Relaxed structures: amorphous Zn46In31Si14Al9 oxide

A learned potential made each cell by melting and quenching, and DFT then relaxed it at 0 K.

A cell of the glass, with its volume free (Al4In14O59Si6Zn20), relaxed in r2SCAN+rVV10:
103
Lattice="10.8078 0 0 0 10.8078 0 0 0 10.8078" pbc="T T T"
Zn 1.142 4.56 0.194
O 10.357 0.065 0.386
O 5.54 2.865 0.409
O 9.841 8.336 0.538
Zn 10.208 2.028 0.592
O 10.099 5.221 0.588
Zn 5.774 7.456 0.568
O 8.549 2.983 0.825
Zn 8.397 9.702 0.944
O 4.732 5.853 0.988
O 2.567 0.903 1.153
In 3.717 10.039 1.192
In 6.907 1.638 1.359
Si 8.874 4.465 1.422
O 7.556 5.446 1.436
Al 3.018 5.928 1.81
O 7.004 8.426 1.792
Zn 0.787 0.197 1.923
O 5.456 0.182 1.928
O 1.992 4.43 1.985
Zn 0.134 8.061 2.09
Zn 2.38 2.528 2.216
O 8.353 0.39 2.292
O 0.435 2.034 2.316
In 5.614 4.547 2.454
O 1.659 6.9 2.533
O 3.942 8.699 2.792
O 9.435 4.346 2.966
In 7.863 6.951 3.024
O 1.041 9.518 3.043
O 6.615 2.833 3.102
Zn 0.367 5.32 3.058
O 3.877 2.875 3.406
O 4.003 5.669 3.355
O 9.878 7.069 3.424
In 5.796 9.528 3.361
Si 8.422 0.536 3.916
Zn 10.754 2.499 4.07
O 6.879 5.436 4.073
In 2.398 8.175 4.094
Zn 7.98 3.777 4.437
O 6.904 0.273 4.525
O 8.945 1.938 4.518
O 9.249 10.091 4.532
In 5.301 1.856 4.561
O 6.789 8.197 4.627
O 0.846 4.159 4.712
In 2.998 4.386 4.657
Zn 0.343 10.385 4.755
O 1.146 1.241 4.995
O 4.443 10.669 5.065
Zn 10.296 7.689 5.159
O 2.28 6.405 5.399
Zn 6.045 6.518 5.408
O 1.016 8.846 5.739
O 6.444 3.098 5.912
O 3.974 8.237 5.908
O 3.681 2.891 6.116
In 7.65 9.531 6.12
Al 10.782 4.515 6.21
O 9.085 4.022 6.265
O 4.492 5.622 6.275
Si 4.357 9.785 6.436
O 10.642 6.231 6.455
Si 3.377 6.804 6.518
In 2.409 1.305 6.551
O 9.136 8.261 6.65
Zn 8.846 6.307 7.103
O 6.926 6.687 7.107
In 7.972 2.444 7.202
O 5.758 9.579 7.257
O 7.997 0.347 7.358
In 5.069 3.884 7.384
O 3.262 10.402 7.413
Zn 0.035 8.837 7.479
O 0.903 4.228 7.678
O 2.887 6.908 8.043
Zn 1.036 6.103 8.14
O 1.23 1.228 8.181
O 6.194 2.465 8.573
Zn 0.142 2.78 8.646
Si 6.837 6.447 8.719
O 10.047 9.959 8.807
Al 8.795 0.348 8.944
O 9.198 2.074 8.894
O 5.63 5.371 8.92
O 8.364 5.898 9.026
O 3.838 3.318 9.248
O 0.373 7.618 9.156
In 5.797 9.837 9.351
O 6.655 7.8 9.603
O 4.498 0.781 9.798
Si 5.079 2.34 9.759
Zn 2.617 7.877 9.822
In 2.236 0.989 9.901
Zn 4.067 5.13 10.064
Zn 9.635 6.729 10.197
Al 0.061 9.393 10.243
O 7.537 10.726 10.21
O 0.963 2.761 10.428
O 1.833 9.587 10.416
O 4.412 8.729 10.538
O 2.441 6.07 10.741

A cell of the glass, with its volume free (Al4In12O55Si6Zn19), relaxed in r2SCAN+rVV10:
96
Lattice="10.7455 0 0 0 10.7455 0 0 0 10.7455" pbc="T T T"
O 1.35 10.407 0.036
O 5.94 6.217 0.099
O 0.989 7.473 0.337
Al 8.511 0.435 0.366
Zn 6.32 2.676 0.61
O 9.03 9.594 0.75
O 9.699 1.696 0.899
In 1.178 4.541 0.929
In 8.606 4.988 1.071
O 9.065 6.913 1.121
O 3.354 8.064 1.055
O 4.27 0.696 1.333
O 7.188 1.073 1.315
Zn 5.213 7.523 1.278
O 2.022 2.657 1.396
In 0.811 0.921 1.546
O 4.694 3.569 1.554
Al 3.652 2.224 1.928
O 10.192 3.989 2.283
In 8.402 8.395 2.331
O 6.259 8.839 2.305
Zn 5.85 0.068 2.373
O 7.402 3.813 2.378
In 1.614 8.139 2.423
O 1.591 5.91 2.568
In 8.821 2.301 2.834
O 2.08 10.259 2.792
Zn 5.766 4.571 2.883
O 4.932 6.287 2.86
O 10.528 8.725 3.187
O 10.384 0.761 3.325
O 3.352 1.728 3.642
Zn 0.218 4.97 3.698
O 7.888 6.755 3.676
Zn 6.101 7.578 3.811
In 3.261 5.646 3.888
O 8.412 9.85 3.919
Si 2.962 0.174 3.975
O 6.101 1.105 4.044
Si 10.019 10.054 3.991
O 2.655 7.644 4.405
O 4.111 9.834 4.431
O 4.582 4.045 4.583
O 8.408 2.38 4.88
O 1.804 4.517 4.934
Zn 7.21 0.056 5.117
In 6.358 2.917 5.144
O 9.72 5.308 5.145
Si 8.261 6.052 5.103
O 2.136 0.435 5.333
Zn 3.067 2.958 5.283
Si 3.749 8.477 5.303
O 7.061 4.97 5.425
O 5.126 7.599 5.445
O 10.533 10.037 5.542
Si 0.801 0.365 6.222
Zn 9.449 3.348 6.196
Zn 0.927 5.496 6.287
O 8.016 7.173 6.255
O 0.218 1.855 6.4
Zn 6.072 6.354 6.597
O 3.255 8.763 6.796
O 7.635 10.277 6.846
O 5.949 2.153 7.075
O 2.772 2.712 7.205
O 0.115 4.199 7.51
O 0.495 6.828 7.458
Zn 7.713 1.18 7.735
Al 1.079 2.744 7.711
O 1.256 10.586 7.671
O 8.404 3.018 7.812
In 8.34 8.576 7.784
In 1.407 8.54 7.931
O 5.952 5.458 8.226
In 4.288 1.775 8.282
Zn 4.569 8.926 8.345
Zn 6.684 3.709 8.485
O 6.3 8.181 8.573
Zn 10.123 5.754 8.664
O 10.164 9.008 8.805
O 8.485 6.756 9.091
O 4.199 10.662 9.078
O 0.638 2.073 9.248
O 2.948 7.921 9.228
Zn 0.086 0.12 9.309
Al 6.715 6.621 9.316
O 8.706 0.758 9.401
In 9.493 2.849 9.66
O 5.126 3.059 9.684
O 10.352 4.723 10.34
O 7.7 3.749 10.372
Zn 9.868 8.041 10.496
Zn 4.603 4.741 10.561
O 2.816 5.593 10.644
Si 2.529 7.224 10.624
Zn 3.255 10.49 10.739

A cell of the glass, with its volume free (Al4In14O59Si6Zn20), relaxed in r2SCAN+rVV10:
103
Lattice="10.9169 0 0 0 10.9169 0 0 0 10.9169" pbc="T T T"
Zn 4.419 8.069 0.003
In 7.412 7.234 0.098
O 7.712 9.341 0.201
O 2.23 0.174 0.414
In 1.417 2.248 0.487
In 9.578 10.195 0.466
O 7.855 2.906 0.696
O 3.556 6.436 0.701
In 1.395 7.778 0.913
O 5.386 3.52 1.021
Zn 10.118 5.324 0.999
O 10.625 1.019 1.063
O 10.739 3.57 1.427
O 4.598 9.475 1.383
Zn 6.474 10.17 1.379
O 6.171 7.187 1.721
In 4.943 5.446 1.939
O 10.586 8.594 1.943
In 3.477 0.205 2.101
O 8.374 0.138 2.197
O 2.583 2.084 2.256
O 5.609 0.601 2.697
In 9.881 2.097 2.678
In 6.426 2.623 2.706
O 9.343 5.998 2.669
O 2.808 4.608 2.93
O 2.165 7.825 2.853
Zn 4.042 8.395 2.942
Al 9.677 7.623 3.13
O 6.512 4.671 3.227
Si 3.06 3.094 3.421
O 8.214 8.645 3.375
Zn 0.851 9.268 3.548
Zn 6.497 7.656 3.573
Si 8.524 10.248 3.597
O 2.302 10.498 3.697
O 8.228 2.688 3.795
O 4.609 2.858 3.845
O 4.53 6.608 3.767
Zn 8.37 4.843 3.93
In 2.466 6.248 4.245
O 10.017 10.321 4.197
O 5.256 9.21 4.312
Al 5.739 10.911 4.434
O 10.683 1.942 4.592
O 10.681 7.784 4.598
O 7.493 10.89 4.681
Zn 1.346 0.756 4.925
O 2.42 2.562 4.871
Zn 5.553 5.178 4.855
O 7.157 6.472 4.988
Zn 0.447 3.537 5.377
Zn 8.806 1.62 5.504
O 4.944 0.981 5.588
O 9.421 4.807 5.636
O 1.289 5.201 5.576
Al 4.094 2.578 5.767
Zn 4.487 8.349 5.919
O 4.348 4.35 5.989
Zn 10.676 6.372 5.975
O 2.928 7.232 6.088
In 10.004 9.276 6.163
O 0.906 10.362 6.355
Si 7.375 6.975 6.523
O 8.788 7.688 6.793
O 9.142 0.165 6.942
O 6.103 7.866 6.92
O 8.051 2.689 7.019
Zn 2.978 5.389 7.011
Al 8.564 4.346 7.114
Zn 2.031 8.839 7.136
O 0.317 2.708 7.205
O 3.614 2.166 7.44
O 7.308 5.582 7.434
Zn 4.211 0.373 7.468
O 0.372 7.761 7.473
O 3.839 9.427 7.459
In 10.878 0.751 8.013
O 9.813 4.706 8.35
In 7.552 1.155 8.371
Si 0.283 3.789 8.416
O 1.412 4.958 8.405
Zn 5.663 9.077 8.426
O 5.925 0.004 8.459
O 4.1 5.115 8.671
O 1.702 0.021 8.816
Zn 5.838 5.824 8.792
Zn 4.277 3.025 8.973
In 10.617 6.736 9.091
O 6.222 2.718 9.47
O 9.239 0.764 9.595
O 0.178 2.838 9.722
O 5.809 7.631 9.668
In 2.685 5.178 10.213
Si 1.755 10.065 10.153
O 2.651 8.692 10.278
O 2.96 3.175 10.437
O 6.783 5.155 10.426
O 0.284 9.319 10.378
O 9.29 6.613 10.626
Zn 9.49 2.353 10.77
Si 6.593 3.586 10.802
O 0.857 6.085 10.812

A cell of the glass, with its volume free (Al3In13O56Si6Zn20), relaxed in r2SCAN+rVV10:
98
Lattice="10.7386 0 0 0 10.7386 0 0 0 10.7386" pbc="T T T"
O 2.423 2.837 0.196
O 2.731 5.535 0.228
O 7.364 8.328 0.168
In 6.156 1.251 0.446
In 5.552 4.936 0.429
Al 8.341 6.866 0.403
Zn 5.396 8.686 0.599
O 8.22 1.802 0.773
O 10.655 4.583 0.806
In 2.655 10.455 0.787
Zn 0.178 8.805 0.873
O 7.637 5.345 1.032
In 8.903 3.602 1.239
O 5.502 3.007 1.274
Zn 8.055 9.731 1.389
O 9.63 7.432 1.46
O 9.791 10.355 1.481
Zn 1.462 5.454 1.683
Zn 1.604 2.691 1.911
O 6.308 10.347 1.875
O 4.256 8.188 2.079
O 2.927 1.215 2.248
O 1.435 9.608 2.346
O 5.266 5.301 2.518
Zn 4.362 3.496 2.743
O 10.67 2.296 2.852
O 2.508 4.141 2.872
O 1.309 6.668 3.139
Zn 7.072 4.946 3.21
Zn 10.115 6.858 3.166
In 0.117 0.166 3.331
O 8.614 3.799 3.33
Zn 5.233 7.057 3.494
In 2.657 8.374 3.48
Al 5.869 10.048 3.581
Si 3.296 0.962 3.822
O 4.122 10.294 3.987
Si 9.922 3.139 4.102
O 6.484 8.508 4.117
O 4.266 2.201 4.243
O 6.762 0.557 4.465
O 1.86 0.907 4.598
In 2.376 5.25 4.602
O 9.665 9.816 4.595
O 0.062 4.34 4.756
O 6.576 5.884 4.764
O 3.657 7.027 4.824
O 9.396 6.7 4.879
O 9.553 1.999 5.198
Zn 5.894 1.967 5.309
O 1.502 8.911 5.254
In 8.273 0.042 5.738
Zn 10.435 8.376 5.65
In 7.407 7.474 5.755
Zn 5.424 5.102 6.066
Al 10.352 5.641 6.078
O 1.337 6.158 6.196
O 3.601 4.394 6.254
Zn 1.668 10.676 6.269
O 6.157 3.35 6.498
Zn 2.671 7.851 6.473
O 7.925 9.076 6.922
O 9.884 7.189 7.161
In 9.965 2.377 7.291
O 9.956 4.453 7.343
O 5.729 0.631 7.37
O 8.192 1.322 7.401
O 6.095 6.462 7.382
O 0.458 0.71 7.545
Zn 2.473 5.305 7.521
O 2.486 9.475 7.685
In 4.64 2.911 7.818
O 3.198 1.52 8.21
O 3.546 6.894 8.182
Si 6.924 1.135 8.389
In 4.191 10.394 8.448
Si 5.165 7.123 8.533
O 5.483 8.717 8.555
O 1.8 4.097 8.835
Si 10.081 7.364 8.755
Zn 7.532 9.039 8.867
Zn 0.898 9.902 8.918
Zn 1.514 1.878 9.125
O 0.726 6.588 9.135
O 6.291 2.368 9.235
O 9.943 8.887 9.276
O 10.196 2.577 9.436
In 10.5 4.658 9.417
O 4.325 4.202 9.483
O 8.972 6.41 9.545
O 7.317 0.08 9.577
Zn 2.492 7.16 9.882
Si 2.834 4.139 10.121
O 5.371 6.706 10.106
O 0.998 0.512 10.432
O 1.83 8.772 10.52
O 4.514 10.497 10.569
Zn 9.84 1.025 10.736

A cell of the glass, with its volume free (Al4In14O59Si6Zn20), relaxed in r2SCAN+rVV10:
103
Lattice="10.9026 0 0 0 10.9026 0 0 0 10.9026" pbc="T T T"
O 0.22 7.878 0.03
O 9.009 3.246 0.211
O 0.241 5.192 0.196
In 5.395 8.485 0.191
O 3.487 3.446 0.258
Si 1.151 6.567 0.317
O 10.483 0.112 0.469
Si 3.541 0.336 0.73
In 9.16 8.305 0.742
In 5.423 2.926 0.928
O 8.435 6.296 0.901
O 3.716 9.624 0.938
O 5.077 0.896 1.012
O 5.799 4.937 1.004
Zn 1.749 2.984 1.056
O 7.088 9.14 1.157
Zn 9.792 1.676 1.3
Zn 6.88 0.124 1.444
O 4.532 7.124 1.51
O 2.4 1.027 1.637
In 9.606 4.771 1.732
Zn 0.856 10.64 1.805
O 1.707 6.565 1.861
O 0.001 3.029 2.113
O 7.995 1.526 2.212
In 3.007 8.154 2.433
Zn 5.579 5.893 2.677
O 9.344 8.74 2.762
O 2.238 3.709 2.948
O 1.426 9.258 2.92
Zn 7.318 8.386 3.011
O 5.875 2.821 3.123
O 8.383 3.879 3.406
Zn 1.323 5.37 3.378
O 0.068 0.799 3.505
Si 7.479 2.502 3.457
O 10.273 5.768 3.48
Al 0.923 2.478 3.644
O 7.009 6.668 3.661
O 7.169 10.111 3.787
In 9.149 10.72 3.841
O 4.288 5.319 4.13
In 3.915 3.172 4.159
Zn 9.939 7.629 4.319
O 3.748 7.911 4.456
Zn 1.097 10.194 4.523
O 2.36 1.824 4.583
O 7.882 1.594 4.742
Al 9.455 4.636 4.732
O 0.074 3.572 4.865
O 1.921 6.059 5.143
Si 3.522 6.414 5.111
O 10.234 9.441 5.202
Zn 6.677 6.879 5.449
O 5.18 0.325 5.706
Zn 6.91 10.238 5.697
O 9.41 6.235 5.813
Zn 4.156 9.442 5.778
O 4.997 3.025 6.004
O 2.283 10.156 5.977
O 8.478 3.959 6.132
O 6.054 8.555 6.205
Zn 2.442 1.096 6.382
O 10.479 1.49 6.532
Al 0.423 3.029 6.54
Zn 0.587 6.089 6.609
O 4.19 6.31 6.578
Si 5.26 1.574 6.751
In 8.44 1.967 6.761
Zn 10.323 10.442 6.896
O 8.324 10.603 7.05
O 6.771 5.925 7.133
O 1.975 2.733 7.236
Zn 5.151 4.632 7.155
Al 8.502 5.386 7.171
O 10.86 4.464 7.465
Zn 1.833 8.963 7.505
O 0.563 7.611 7.638
O 6.581 1.629 7.654
O 4.022 1.268 7.783
O 3.707 8.917 7.793
In 5.337 7.619 7.92
O 0.498 10.204 8.492
O 9.021 2.402 8.782
O 4.254 4.375 8.798
Zn 4.134 10.493 8.794
O 8.767 5.322 8.913
In 7.668 10.334 8.98
In 2.99 2.747 9.069
Zn 10.565 8.409 9.067
O 5.777 9.541 9.303
In 10.446 4.026 9.45
O 8.763 8.728 9.645
Zn 0.614 0.668 9.793
O 5.658 6.77 9.799
O 1.02 2.575 10.024
O 3.082 0.599 10.079
Si 8.023 2.405 10.054
O 6.665 3.292 10.08
O 2.394 6.562 10.198
In 7.255 5.44 10.331
O 7.679 0.873 10.496
In 4.057 5.475 10.613

A cell of the glass, with its volume free (Al4In14O59Si6Zn20), relaxed in r2SCAN+rVV10:
103
Lattice="11.0066 0 0 0 11.0066 0 0 0 11.0066" pbc="T T T"
O 9.405 8.938 0.145
O 5.838 9.067 0.184
O 7.336 0.366 0.29
In 5.603 7.114 0.532
Zn 0.895 2.358 0.741
O 9.403 5.374 0.714
Al 4.079 2.046 0.789
Zn 1.91 7.363 0.944
Zn 2.58 10.685 1.18
O 4.329 0.401 1.297
O 0.822 0.517 1.515
Zn 8.27 1.614 1.538
O 3.74 7.402 1.635
O 0.295 7.16 1.775
In 6.136 10.38 1.764
O 6.393 5.885 1.964
Zn 8.123 4.84 2.063
Zn 10.948 5.303 2.138
Zn 9.717 8.253 2.148
O 3.917 2.989 2.208
O 0.876 3.61 2.234
O 7.237 3.102 2.444
O 7.786 8.549 2.516
O 2.369 9.345 2.596
O 9.78 1.692 2.819
Si 10.915 0.548 2.859
In 5.426 4.232 2.864
Si 3.665 8.414 2.915
O 10.329 10.023 3.061
O 7.366 0.255 3.238
O 5.081 9.135 3.189
Zn 2.469 3.501 3.385
O 9.52 4.915 3.472
O 3.704 5.231 3.505
Zn 6.623 7.442 3.607
Zn 1.154 9.711 4.038
O 0.894 0.714 4.141
Zn 10.107 3.194 4.057
In 8.467 9.627 4.264
In 7.126 1.991 4.351
O 3.329 7.722 4.351
O 9.651 7.699 4.416
O 6.794 5.816 4.634
O 5.496 3.247 4.744
O 1.501 5.793 4.665
Si 3.095 6.143 4.656
Zn 8.727 6.02 4.857
Zn 0.313 7.235 5.217
Zn 5.269 9.958 5.174
O 6.755 8.732 5.292
O 2.628 2.914 5.356
O 8.616 2.741 5.512
O 3.56 10.715 5.603
O 6.098 0.709 5.79
Zn 1.158 1.632 5.808
O 1.045 9.025 5.798
O 0.099 3.328 5.882
O 9.096 10.627 5.981
In 4.351 1.899 6.138
In 5.698 4.952 6.147
O 3.674 5.782 6.14
In 1.73 4.569 6.559
Al 2.37 9.957 6.608
Al 9.552 3.493 6.756
O 9.185 5.256 6.761
O 0.537 6.363 7.041
Zn 7.266 8.065 7.044
O 1.17 0.211 7.21
In 7.518 0.228 7.244
O 9.298 7.843 7.341
In 10.431 9.71 7.284
O 5.271 3.431 7.405
O 6.472 6.364 7.58
Si 10.029 6.409 7.621
O 2.906 8.988 7.96
O 3.493 1.56 8.061
O 6.828 9.548 8.203
O 10.026 3.031 8.379
O 7.779 1.76 8.517
O 2.519 4.558 8.506
Zn 3.258 6.231 8.926
O 9.349 10.759 8.872
O 0.441 8.954 9.004
In 1.902 0.974 9.146
In 4.101 3.302 9.077
Si 6.581 5.94 9.148
O 10.052 6.044 9.194
Al 9.457 1.544 9.287
Si 2.037 8.879 9.311
O 7.236 4.507 9.405
O 5.019 5.971 9.78
In 9.205 4.279 9.951
O 7.372 7.086 10.04
O 0.085 1.197 10.101
O 2.424 7.5 10.092
In 7.589 9.557 10.114
Zn 6.888 2.07 10.159
O 2.256 10.169 10.306
Zn 10.642 10.233 10.406
O 5.247 2.762 10.702
Zn 9.37 7.076 10.713
O 2.621 2.226 10.762
O 8.897 2.422 10.819
